Relaxed crystal structures

AgAl5S8 (F-43m), relaxed in r2SCAN+rVV10:
{"group": "F-43m", "cell": {"a": 10.092}, "sites": [["Ag", "4a", 0, 0, 0], ["Al", "4c", 0.25, 0.25, 0.25], ["Al", "16e", 0.6316, 0.6316, 0.6316], ["S", "16e", 0.3832, 0.3832, 0.3832], ["S", "16e", 0.8633, 0.8633, 0.8633]]}

Ag5Te3 (I4/mcm), relaxed in r2SCAN+rVV10:
{"group": "I4/mcm", "cell": {"a": 10.612, "c": 6.923}, "sites": [["Ag", "4d", 0, 0.5, 0], ["Ag", "16j", 0.2738, 0, 0.25], ["Te", "4a", 0, 0, 0.25], ["Te", "8h", 0.1944, 0.6944, 0]]}

Ag3Te2S (Cmcm), relaxed in r2SCAN+rVV10:
{"group": "Cmcm", "cell": {"a": 4.19, "b": 7.95, "c": 19.044}, "sites": [["Ag", "4c", 0, 0.0645, 0.25], ["Ag", "8f", 0, 0.1536, 0.6261], ["Te", "8f", 0, 0.4781, 0.5706], ["S", "4c", 0, 0.7419, 0.25]]}

Ag4TeS5 (I4/m), relaxed in r2SCAN+rVV10:
{"group": "I4/m", "cell": {"a": 8.51, "c": 5.271}, "sites": [["Ag", "8h", 0.2027, 0.3983, 0], ["Te", "2a", 0, 0, 0], ["S", "2b", 0, 0, 0.5], ["S", "8h", 0.0865, 0.7044, 0]]}

Ag2TeS (Cmc21), relaxed in r2SCAN+rVV10:
{"group": "Cmc2_1", "cell": {"a": 4.52, "b": 10.403, "c": 8.247}, "sites": [["Ag", "4a", 0, 0.1122, 0], ["Ag", "4a", 0, 0.2784, 0.3127], ["Te", "4a", 0, 0.4803, 0.0885], ["S", "4a", 0, 0.3271, 0.8487]]}

Al2S3 (R-3c), relaxed in r2SCAN+rVV10:
{"group": "R-3c", "cell": {"a": 6.027, "c": 16.333}, "sites": [["Al", "12c", 0, 0, 0.1513], ["S", "18e", 0.3068, 0, 0.25]]}
